Relaxed point defects in Tl9SbTe6 (I4)

Each is one defect in a periodic cell, named by the atoms that it adds and removes. Nearby atoms may have rearranged, and its site needn't be the most stable one. Unless it was free, the lattice is the bulk crystal's, which may come from another functional.

Te in place of one Sb atom (Sb7Te49Tl72, charge +1), relaxed in r2SCAN+rVV10:
128
Lattice="-17.6859 0 0 0 -17.6859 0 -8.8429 -8.8429 13.1874" pbc="T T T"
Sb -13.27 -13.268 0.018
Sb -4.423 -13.271 0.019
Sb -13.268 -4.427 0.018
Sb -4.423 -4.427 0.02
Tl -17.692 -17.686 0.06
Tl -8.845 -17.69 0.06
Te -11.931 -16.108 0.095
Te -3.087 -16.109 0.094
Te -16.117 -14.595 0.067
Te -7.279 -14.596 0.066
Te -10.42 -11.935 0.07
Te -1.577 -11.938 0.068
Te -14.603 -10.415 0.051
Te -5.763 -10.418 0.056
Tl -17.691 -8.844 0.062
Tl -8.839 -8.843 0.06
Te -11.93 -7.266 0.094
Te -3.087 -7.269 0.096
Te -16.12 -5.752 0.073
Te -7.274 -5.753 0.073
Te -10.422 -3.099 0.066
Te -1.58 -3.099 0.066
Te -14.602 -1.575 0.053
Te -5.758 -1.578 0.054
Tl -16.44 -11.907 2.141
Tl -7.593 -3.08 2.149
Tl -11.959 -18.989 2.164
Tl -3.143 -19 2.167
Tl -14.578 -16.425 2.166
Tl -5.756 -16.436 2.155
Tl -18.98 -14.506 2.185
Tl -10.131 -14.519 2.176
Tl -7.585 -11.918 2.159
Tl -11.975 -10.161 2.176
Tl -3.133 -10.151 2.169
Tl -14.588 -7.597 2.16
Tl -5.743 -7.581 2.173
Tl -18.968 -5.692 2.171
Tl -10.142 -5.682 2.181
Tl -16.431 -3.086 2.153
Te -13.262 -13.253 3.247
Te -4.409 -13.246 3.244
Te -13.27 -4.4 3.246
Te -4.415 -4.393 3.247
Te -17.689 -17.704 3.578
Te -8.847 -17.702 3.57
Te -17.694 -8.862 3.569
Te -8.846 -8.864 3.571
Tl -3.186 -16.388 4.54
Tl -12.007 -7.56 4.549
Tl -14.466 -19.067 4.562
Tl -5.685 -19.047 4.578
Tl -11.977 -16.408 4.558
Tl -16.325 -14.454 4.559
Tl -7.503 -14.494 4.566
Tl -18.993 -11.954 4.564
Tl -10.172 -11.994 4.564
Tl -14.501 -10.221 4.576
Tl -5.65 -10.201 4.578
Tl -3.156 -7.548 4.552
Tl -16.354 -5.685 4.561
Tl -7.512 -5.649 4.566
Tl -19.033 -3.174 4.553
Tl -10.176 -3.151 4.564
Te -17.691 -17.685 6.619
Sb -8.848 -17.689 6.619
Te -10.163 -14.83 6.65
Tl -13.254 -13.271 6.648
Tl -22.108 -13.249 6.641
Sb -17.691 -8.847 6.621
Sb -8.847 -8.847 6.611
Te -19.019 -5.984 6.645
Tl -22.124 -22.104 6.653
Tl -13.271 -22.121 6.657
Te -16.366 -20.491 6.683
Te -7.526 -20.536 6.687
Te -20.515 -19.004 6.672
Te -11.699 -19.016 6.664
Te -14.865 -16.365 6.655
Te -5.987 -16.349 6.662
Te -19.017 -14.868 6.651
Te -16.358 -11.693 6.692
Te -7.501 -11.681 6.686
Te -20.545 -10.16 6.667
Te -11.695 -10.182 6.666
Te -14.838 -7.532 6.664
Te -5.996 -7.501 6.663
Te -10.198 -6.001 6.653
Tl -16.401 -23.456 8.775
Tl -7.545 -23.417 8.776
Tl -19.035 -20.887 8.772
Tl -10.18 -20.852 8.766
Tl -14.531 -18.953 8.785
Tl -23.427 -18.934 8.772
Tl -20.88 -16.321 8.766
Tl -11.975 -16.335 8.761
Tl -7.537 -14.57 8.771
Tl -16.365 -14.549 8.776
Tl -19.01 -11.978 8.772
Tl -10.168 -12.008 8.77
Tl -23.399 -10.103 8.783
Tl -14.553 -10.118 8.78
Tl -20.852 -7.48 8.755
Tl -12.015 -7.495 8.762
Te -17.673 -17.662 9.812
Te -8.841 -17.668 9.828
Te -17.677 -8.823 9.828
Te -8.838 -8.824 9.854
Te -22.117 -22.121 10.165
Te -13.274 -22.13 10.165
Te -22.108 -13.291 10.165
Te -13.266 -13.29 10.161
Tl -16.422 -20.835 11.147
Tl -7.574 -11.98 11.148
Tl -18.916 -23.48 11.185
Tl -10.079 -23.468 11.172
Tl -7.581 -20.829 11.151
Tl -20.786 -18.918 11.163
Tl -11.923 -18.907 11.176
Tl -23.437 -16.415 11.169
Tl -14.57 -16.41 11.163
Tl -18.918 -14.614 11.171
Tl -10.075 -14.62 11.179
Tl -16.425 -11.98 11.156
Tl -20.782 -10.067 11.171
Tl -11.932 -10.076 11.162
Tl -23.429 -7.569 11.161
Tl -14.575 -7.573 11.166
